Relaxed point defects in CdInTeSb (Pmm2)

Each is one defect in a periodic cell, named by the atoms that it adds and removes. Nearby atoms may have rearranged, and its site needn't be the most stable one. Unless it was free, the lattice is the bulk crystal's, which may come from another functional.

One Cd vacancy (Cd15In16Sb16Te16, net moment 0.7 μB), relaxed in r2SCAN+rVV10:
63
Lattice="9.3433 9.2126 0 9.3433 -9.2126 0 0 -27.6378 -12.9545" pbc="T T T"
Cd 9.346 -32.331 -12.901
Cd 9.346 -22.948 -12.901
Te 9.345 -20.532 -11.42
Te 9.345 -16.322 -11.42
Te 9.345 -29.943 -11.291
Te 4.629 -25.343 -11.312
Te 9.345 -25.336 -11.292
Te 14.062 -25.343 -11.311
Te 4.718 -20.724 -11.311
Te 13.972 -20.724 -11.311
In 6.981 -25.334 -9.597
In 11.709 -25.334 -9.597
In 2.365 -20.733 -9.597
In 7.115 -20.727 -9.646
In 11.576 -20.727 -9.646
In 16.325 -20.733 -9.597
In 7.115 -16.127 -9.646
In 11.576 -16.127 -9.646
Sb 7.011 -18.427 -8.051
Sb 11.68 -18.427 -8.051
Sb 6.995 -23.012 -8.042
Sb 11.696 -23.012 -8.042
Sb 2.355 -18.427 -8.032
Sb 16.336 -18.427 -8.032
Sb 6.995 -13.843 -8.042
Sb 11.696 -13.843 -8.042
Cd 9.345 -22.999 -6.567
Cd 9.345 -18.427 -6.558
Cd 9.345 -13.856 -6.567
Cd 9.345 -9.214 -6.56
Cd 4.695 -18.427 -6.532
Cd 13.996 -18.427 -6.532
Cd 4.674 -13.821 -6.503
Cd 14.017 -13.821 -6.502
Te 9.345 -11.543 -4.871
Te 9.345 -6.886 -4.87
Te 9.345 -16.143 -4.798
Te 4.716 -11.501 -4.776
Te 13.975 -11.501 -4.776
Te 4.716 -6.928 -4.775
Te 13.974 -6.928 -4.775
Te 9.345 -2.286 -4.799
In 7.085 -11.444 -3.064
In 11.605 -11.444 -3.064
In 7.085 -6.986 -3.063
In 11.605 -6.985 -3.063
In 2.354 -6.911 -3.089
In 16.336 -6.911 -3.089
In 6.993 -2.305 -3.089
In 11.698 -2.305 -3.089
Sb 2.306 -4.588 -1.546
Sb 7.041 -4.628 -1.546
Sb 11.65 -4.628 -1.546
Sb 16.385 -4.588 -1.546
Sb 6.894 -0.002 -1.499
Sb 11.796 -0.002 -1.498
Sb 7.519 -9.215 -1.398
Sb 11.171 -9.215 -1.399
Cd 4.674 -4.608 -0.077
Cd 14.017 -4.608 -0.077
Cd 4.407 -0.002 -0.106
Cd 9.345 -0.002 -0.088
Cd 14.283 -0.002 -0.106
